Relaxed structures from a DFT study of Si(OEt)4 adsorbed on bare monoclinic ZrO2(-111)

They can include metastable forms and reference structures, such as a clean host or a free molecule. Learned potentials proposed many of the starting structures, and made any amorphous part.

A slab (C8H20O76SiZr36), relaxed in r2SCAN+rVV10 with the first 36 atoms held:
141
Lattice="11.9703 0 0 -4.9808 11.1149 0 0 0 33" pbc="T T F"
O 8.003 3.232 5
O 2.352 6.937 5
O -3.298 10.642 5
O 10.682 0.442 5.446
O 5.032 4.147 5.446
O -0.619 7.852 5.446
O 4.436 0.532 5.537
O -1.214 4.237 5.537
O 5.106 7.942 5.537
O 8.232 0.659 5.926
Zr 9.528 2.347 5.899
O 2.582 4.364 5.926
Zr 3.877 6.052 5.899
O -3.069 8.069 5.926
Zr -1.773 9.757 5.899
O 1.8 2.027 6.142
O 8.12 5.732 6.142
O 2.47 9.437 6.142
Zr 3.832 2.599 6.155
Zr -1.819 6.304 6.155
Zr 4.501 10.009 6.155
Zr 6.307 0.128 6.431
Zr 0.589 0.353 6.428
Zr 0.657 3.833 6.431
Zr 6.909 4.058 6.428
Zr 6.976 7.538 6.431
Zr 1.258 7.763 6.428
O 5.876 2.143 6.948
O 0.226 5.848 6.948
O 6.546 9.553 6.948
O -0.562 2.257 7.149
O 5.758 5.962 7.149
O 0.108 9.667 7.149
O 8.593 3.098 7.498
O 2.943 6.803 7.498
O -2.708 10.508 7.498
O 3.771 2.938 8.136
O -1.885 6.661 8.147
O 4.443 10.356 8.13
O 6.682 0.214 8.508
O 1.041 3.91 8.513
O 7.37 7.616 8.517
O 0.246 0.295 8.74
O 6.57 4.015 8.733
O 0.91 7.717 8.738
Zr 5.539 2.066 9.044
Zr -0.125 5.783 9.059
Zr 6.225 9.469 9.051
O -1.396 4.171 9.209
O 4.928 7.882 9.223
O 4.252 0.471 9.256
Zr -0.276 2.28 9.281
Zr 6.046 5.995 9.284
Zr 0.393 9.702 9.314
Zr 8.621 3.612 9.51
Zr 2.963 7.317 9.505
Zr -2.686 10.988 9.536
O 9.736 1.725 9.582
O 4.08 5.427 9.573
O -1.565 9.128 9.597
Zr 8.448 0.128 9.734
Zr 2.796 3.838 9.74
Zr -2.835 7.532 9.804
O 1.791 1.868 10.085
O 8.103 5.604 10.107
O 2.45 9.307 10.064
O 7.291 1.976 10.286
O 1.645 5.692 10.286
O -4.005 9.379 10.316
O 5.222 10.379 10.632
O 4.584 2.981 10.653
O -1.083 6.637 10.684
O -0.255 2.756 11.31
O 6.031 6.419 11.315
O 0.38 10.133 11.349
O 8.902 3.604 11.628
O 3.251 7.336 11.644
O -2.405 11.02 11.742
O 8.115 0.052 11.844
O 2.454 3.766 11.829
O -3.139 7.478 11.942
Zr 1.442 1.826 12.359
Zr 7.698 2.066 12.36
Zr 7.745 5.543 12.385
Zr 2.029 5.766 12.36
Zr 2.079 9.241 12.375
Zr -3.675 9.479 12.464
Zr 4.514 3.354 12.62
Zr 5.144 10.69 12.612
O 0.182 0.161 12.667
O 6.567 3.877 12.721
Zr -1.112 6.911 12.747
O 0.908 7.542 12.718
O 6.351 8.919 12.677
O 5.764 1.568 12.86
Zr -1.2 3.486 12.901
O 0.113 5.187 12.874
Zr 5.101 7.247 12.877
Zr -0.478 11.056 12.976
O 9.544 1.66 13.29
O 3.324 1.842 13.323
O -2.352 5.333 13.343
O 3.889 5.367 13.281
O -1.63 9.063 13.362
O 3.975 9.149 13.376
O 0.351 2.634 13.814
O 6.654 6.416 13.805
O 1.105 10.136 13.809
O -3.611 9.142 14.709
O -1.312 7.435 14.986
O -1.354 10.689 15.028
H 6.426 8.686 15.134
Si -1.949 9.055 15.076
H 11.763 0.113 15.251
H 5.189 1.77 15.378
H 0.421 5.353 15.393
H 2.746 1.333 15.604
H -2.025 5.628 15.612
C 7.262 9.15 15.654
C 3.47 0.623 16.009
C -1.365 6.406 16
C 6.935 10.556 16.101
C 4.79 1.306 16.281
C 0.02 5.861 16.271
H 7.541 8.516 16.494
H 5.54 0.602 16.644
H 0.707 6.66 16.557
O -2.117 9.035 16.747
H 6.025 10.545 16.704
H -4.229 10.969 16.707
H 3.056 0.182 16.913
H -1.824 6.825 16.892
H 4.648 2.087 17.031
H -0.023 5.133 17.084
H -0.294 9.842 17.328
H -0.524 8.151 17.734
C -1.041 9.115 17.667
C -1.578 9.496 19.03
H -2.073 10.468 18.999
H -2.306 8.757 19.368
H -0.768 9.544 19.76

A slab (C8H20O76SiZr36), relaxed in r2SCAN+rVV10 with the first 36 atoms held:
141
Lattice="11.9703 0 0 -4.9808 11.1149 0 0 0 33" pbc="T T F"
O 8.003 3.232 5
O 2.352 6.937 5
O -3.298 10.642 5
O 10.682 0.442 5.446
O 5.032 4.147 5.446
O -0.619 7.852 5.446
O 4.436 0.532 5.537
O -1.214 4.237 5.537
O 5.106 7.942 5.537
O 8.232 0.659 5.926
Zr 9.528 2.347 5.899
O 2.582 4.364 5.926
Zr 3.877 6.052 5.899
O -3.069 8.069 5.926
Zr -1.773 9.757 5.899
O 1.8 2.027 6.142
O 8.12 5.732 6.142
O 2.47 9.437 6.142
Zr 3.832 2.599 6.155
Zr -1.819 6.304 6.155
Zr 4.501 10.009 6.155
Zr 6.307 0.128 6.431
Zr 0.589 0.353 6.428
Zr 0.657 3.833 6.431
Zr 6.909 4.058 6.428
Zr 6.976 7.538 6.431
Zr 1.258 7.763 6.428
O 5.876 2.143 6.948
O 0.226 5.848 6.948
O 6.546 9.553 6.948
O -0.562 2.257 7.149
O 5.758 5.962 7.149
O 0.108 9.667 7.149
O 8.593 3.098 7.498
O 2.943 6.803 7.498
O -2.708 10.508 7.498
O 3.765 2.96 8.148
O -1.875 6.653 8.13
O 4.442 10.351 8.135
O 6.69 0.206 8.512
O 1.052 3.913 8.518
O 7.352 7.624 8.507
O 0.25 0.31 8.735
O 6.559 4.013 8.737
O 0.916 7.704 8.741
Zr 6.208 9.475 9.043
Zr 5.523 2.079 9.06
Zr -0.095 5.765 9.054
O 4.252 0.467 9.203
O -1.393 4.176 9.216
O 4.92 7.881 9.249
Zr -0.274 2.292 9.282
Zr 6.044 5.998 9.311
Zr 0.394 9.689 9.279
Zr 8.613 3.612 9.505
Zr 2.965 7.282 9.537
Zr -2.68 11.02 9.51
O 9.732 1.722 9.577
O 4.086 5.424 9.599
O -1.564 9.133 9.583
Zr 8.445 0.135 9.737
Zr -2.851 7.535 9.736
Zr 2.816 3.83 9.808
O 1.783 1.9 10.109
O 8.101 5.602 10.063
O 2.463 9.278 10.081
O 7.293 1.99 10.285
O 1.645 5.673 10.324
O -4.012 9.382 10.287
O -1.1 6.663 10.638
O 4.564 2.93 10.689
O 5.25 10.384 10.653
O -0.284 2.737 11.311
O 6.037 6.441 11.343
O 0.421 10.181 11.3
O 8.898 3.628 11.641
O -2.397 11.007 11.622
O 3.253 7.318 11.742
O 8.105 0.069 11.824
O -3.183 7.464 11.847
O 2.511 3.78 11.951
Zr 2.119 9.24 12.347
Zr 1.426 1.84 12.375
Zr 7.677 2.063 12.361
Zr 7.728 5.536 12.371
Zr -3.604 9.475 12.36
Zr 1.975 5.781 12.473
Zr -1.17 6.989 12.62
O 0.853 7.577 12.622
Zr 5.184 10.775 12.617
O 0.246 0.181 12.691
O 6.554 3.839 12.728
O 0.038 5.219 12.714
Zr 4.536 3.201 12.755
O 5.765 1.481 12.879
Zr -1.218 3.546 12.878
O 6.44 8.995 12.897
Zr -0.532 10.892 12.893
Zr 5.178 7.365 12.969
O 3.297 1.615 13.327
O 9.541 1.667 13.282
O -1.755 9.071 13.29
O 3.993 9.267 13.315
O -2.352 5.434 13.362
O 4.032 5.364 13.364
O 0.337 2.707 13.806
O 6.76 6.435 13.805
O 1.019 10.033 13.806
O 2.05 5.518 14.751
O 4.21 3.698 14.986
O 4.304 7.017 14.978
Si 3.718 5.376 15.068
H -0.858 6.33 15.057
H 0.496 7.484 15.308
H 5.422 1.283 15.36
H 0.496 4.451 15.546
H 3.064 2.099 15.559
H 4.979 8.835 15.581
H 2.481 8.945 15.596
C 0.988 5.407 15.736
C 0.015 6.574 15.671
C 3.886 2.686 15.972
C 4.39 8.021 16.008
C 5.085 1.812 16.253
C 3.034 8.524 16.438
H 5.927 2.402 16.623
H 1.472 5.368 16.71
O 3.699 5.405 16.747
H -0.381 6.784 16.666
H 4.95 7.616 16.849
H 3.532 3.188 16.87
H 2.454 7.722 16.895
H 4.83 1.069 17.012
H 5.72 5.777 17.076
H 3.164 9.314 17.182
C 4.868 5.26 17.54
H 5.151 4.204 17.607
C 4.595 5.8 18.926
H 4.326 6.857 18.889
H 3.766 5.257 19.383
H 5.475 5.686 19.562

A slab (C8H20O76SiZr36), relaxed in r2SCAN+rVV10 with the first 36 atoms held:
141
Lattice="11.9703 0 0 -4.9808 11.1149 0 0 0 33" pbc="T T F"
O 8.003 3.232 5
O 2.352 6.937 5
O -3.298 10.642 5
O 10.682 0.442 5.446
O 5.032 4.147 5.446
O -0.619 7.852 5.446
O 4.436 0.532 5.537
O -1.214 4.237 5.537
O 5.106 7.942 5.537
O 8.232 0.659 5.926
Zr 9.528 2.347 5.899
O 2.582 4.364 5.926
Zr 3.877 6.052 5.899
O -3.069 8.069 5.926
Zr -1.773 9.757 5.899
O 1.8 2.027 6.142
O 8.12 5.732 6.142
O 2.47 9.437 6.142
Zr 3.832 2.599 6.155
Zr -1.819 6.304 6.155
Zr 4.501 10.009 6.155
Zr 6.307 0.128 6.431
Zr 0.589 0.353 6.428
Zr 0.657 3.833 6.431
Zr 6.909 4.058 6.428
Zr 6.976 7.538 6.431
Zr 1.258 7.763 6.428
O 5.876 2.143 6.948
O 0.226 5.848 6.948
O 6.546 9.553 6.948
O -0.562 2.257 7.149
O 5.758 5.962 7.149
O 0.108 9.667 7.149
O 8.593 3.098 7.498
O 2.943 6.803 7.498
O -2.708 10.508 7.498
O 3.784 2.965 8.133
O -1.881 6.65 8.14
O 4.444 10.378 8.129
O 6.696 0.215 8.511
O 1.041 3.925 8.519
O 7.367 7.625 8.51
O 6.566 4.012 8.735
O 0.909 7.71 8.731
O 0.238 0.312 8.752
Zr 5.542 2.065 9.043
Zr -0.108 5.781 9.046
Zr 6.214 9.488 9.063
O 4.254 0.47 9.195
O -1.392 4.173 9.237
O 4.919 7.875 9.177
Zr 6.049 6.004 9.279
Zr 0.397 9.703 9.282
Zr -0.284 2.31 9.365
Zr 8.623 3.616 9.515
Zr 2.973 7.315 9.515
Zr -2.688 10.985 9.49
O 9.74 1.731 9.641
O 4.097 5.428 9.606
O -1.554 9.13 9.586
Zr 2.811 3.853 9.734
Zr 8.461 0.112 9.755
Zr -2.861 7.554 9.767
O 1.818 1.882 10.031
O 8.097 5.604 10.072
O 2.44 9.29 10.062
O 7.306 1.995 10.287
O 1.647 5.685 10.298
O -3.993 9.396 10.295
O 5.176 10.294 10.646
O 4.569 2.936 10.661
O -1.083 6.658 10.665
O 6.064 6.533 11.299
O 0.429 10.222 11.305
O -0.182 2.781 11.405
O -2.365 11.069 11.648
O 8.924 3.703 11.699
O 3.256 7.338 11.655
O 2.468 3.736 11.838
O 8.076 0.025 11.853
O -3.207 7.508 11.854
Zr 1.54 1.763 12.187
O 0.172 0.178 12.336
Zr 7.676 2.071 12.34
Zr 7.741 5.581 12.351
Zr 2.022 5.741 12.379
Zr 2.116 9.228 12.359
Zr -3.631 9.512 12.447
Zr 4.526 3.32 12.639
O 6.541 3.89 12.613
Zr -1.127 7.038 12.632
O 0.902 7.546 12.655
Zr 5.149 10.733 12.664
O 5.784 1.546 12.938
Zr 5.129 7.28 12.897
O 6.433 8.948 12.893
Zr -0.482 10.966 12.905
O 0.15 5.157 12.981
O 9.542 1.653 13.104
Zr -1.324 3.616 13.058
O -1.663 9.04 13.205
O 3.335 1.767 13.325
O 3.893 5.35 13.275
O -2.353 5.545 13.307
O 3.963 9.138 13.368
O 6.643 6.376 13.809
O 1.022 10.054 13.811
O 0.456 2.171 13.982
O -3.512 10.816 14.602
O 10.855 0.048 14.842
Si 0.309 0.899 14.955
O 10.319 3.539 15.03
H 3.107 10.963 15.112
H 8.252 8.183 15.198
H -1.85 9.875 15.366
H 8.32 3.371 15.523
H 8.979 5.002 15.587
H 2.744 2.567 15.724
C -2.857 10.116 15.707
C 9.223 3.951 15.798
H 8.75 1.298 15.912
H 5.032 9.629 15.91
C 8.681 0.212 15.954
C 5.08 10.718 15.98
C -3.607 8.853 16.056
H 0.438 3.361 16.349
H 7.364 9.075 16.434
O 0.487 1.301 16.513
H -2.801 10.796 16.555
C 2.46 2.709 16.77
H -3.064 8.308 16.832
C 0.96 2.597 16.93
H 3.171 11.043 16.866
H 5.618 11 16.886
H 2.797 3.699 17.085
C 9.501 3.767 17.279
H 2.98 1.964 17.377
H 9.761 2.729 17.498
H -1.631 4.396 17.585
H 8.626 4.043 17.874
H 0.665 2.699 17.977

The free adsorbate (C8H20O4Si), relaxed in r2SCAN+rVV10:
33
C8H20O4Si
Si 0.189 -0.161 -0.528
C 1.752 3.387 -1.242
C 0.635 2.443 -0.865
O 1.116 1.103 -0.945
H 2.096 3.181 -2.256
H 2.597 3.268 -0.563
H 1.408 4.421 -1.193
H -0.219 2.564 -1.542
H 0.282 2.652 0.153
C -3.059 1.097 -0.511
C -2.52 -0.278 -0.84
O -1.197 -0.199 -1.37
H -4.09 1.025 -0.158
H -2.46 1.562 0.273
H -3.041 1.736 -1.395
H -2.528 -0.912 0.051
H -3.132 -0.759 -1.607
C 1.747 -3.739 -1.088
C 0.64 -2.775 -0.733
O 1.134 -1.442 -0.846
H 2.089 -3.563 -2.108
H 2.596 -3.611 -0.416
H 1.393 -4.769 -1.012
H -0.216 -2.905 -1.406
H 0.288 -2.955 0.291
C -0.021 -0.004 3.422
C 0.703 -0.088 2.1
O -0.259 -0.108 1.045
H -0.68 -0.864 3.552
H 0.693 0.012 4.247
H -0.626 0.902 3.469
H 1.372 0.771 1.969
H 1.319 -0.993 2.051
